Relaxed point defects in Zr5NbC6 (C2/m)

Each is one defect in a periodic cell, named by the atoms that it adds and removes. Nearby atoms may have rearranged, and its site needn't be the most stable one. Unless it was free, the lattice is the bulk crystal's, which may come from another functional.

One C vacancy (C29Nb5Zr25), relaxed in r2SCAN:
59
Lattice="-7.625 0 5.3895 6.6686 4.9514 5.3928 13.3372 19.8057 10.7856" pbc="T T T"
C -1.922 0.027 1.386
C 0.967 1.628 1.39
Zr -0.992 1.588 2.65
Zr 1.979 3.3 2.654
C -2.864 1.629 4.019
C 2.879 4.945 4.032
Zr -4.772 1.642 5.378
Zr -1.971 3.295 5.44
Zr 0.991 5 5.448
Zr 3.814 6.609 5.378
Zr 6.672 8.254 5.413
C -0.983 4.945 6.746
C 1.903 6.544 6.738
C -3.798 3.325 6.758
C 4.781 8.29 6.772
C 7.573 9.898 6.776
Nb 5.646 10.022 7.988
Nb -2.843 4.969 8.103
Zr -0.01 6.608 8.093
Zr 2.873 8.256 8.091
Zr 8.567 11.54 8.093
C -1.931 6.558 9.399
C 0.931 8.284 9.405
C 3.865 9.896 9.406
C 6.645 11.519 9.405
C 9.516 13.232 9.418
Zr 1.894 9.911 10.774
Zr 4.765 11.538 10.775
Zr 7.616 13.198 10.779
Zr 10.483 14.839 10.757
C 8.525 14.872 12.133
C 14.305 18.189 12.149
C 2.874 11.525 12.156
C 5.737 13.238 12.166
C 11.47 16.442 12.183
Zr 3.802 13.203 13.472
Nb 6.646 14.829 13.493
Zr 9.506 16.514 13.499
Zr 12.393 18.168 13.484
Nb 9.516 19.784 13.506
Nb 15.24 19.832 13.488
C 4.798 14.856 14.798
C 7.603 16.468 14.812
C 10.448 18.194 14.797
C 7.66 19.81 14.81
C 13.373 19.805 14.811
C 16.161 21.434 14.804
Zr 5.73 16.52 16.156
Zr 8.574 18.156 16.188
Zr 5.725 19.797 16.168
Zr 11.433 19.817 16.174
Zr 14.33 21.381 16.245
Zr 17.133 23.112 16.165
C 9.485 19.801 17.545
C 12.399 21.435 17.535
C 15.263 23.134 17.548
Zr 10.489 21.445 18.877
Zr 13.33 23.107 18.859
C 11.41 23.141 20.198
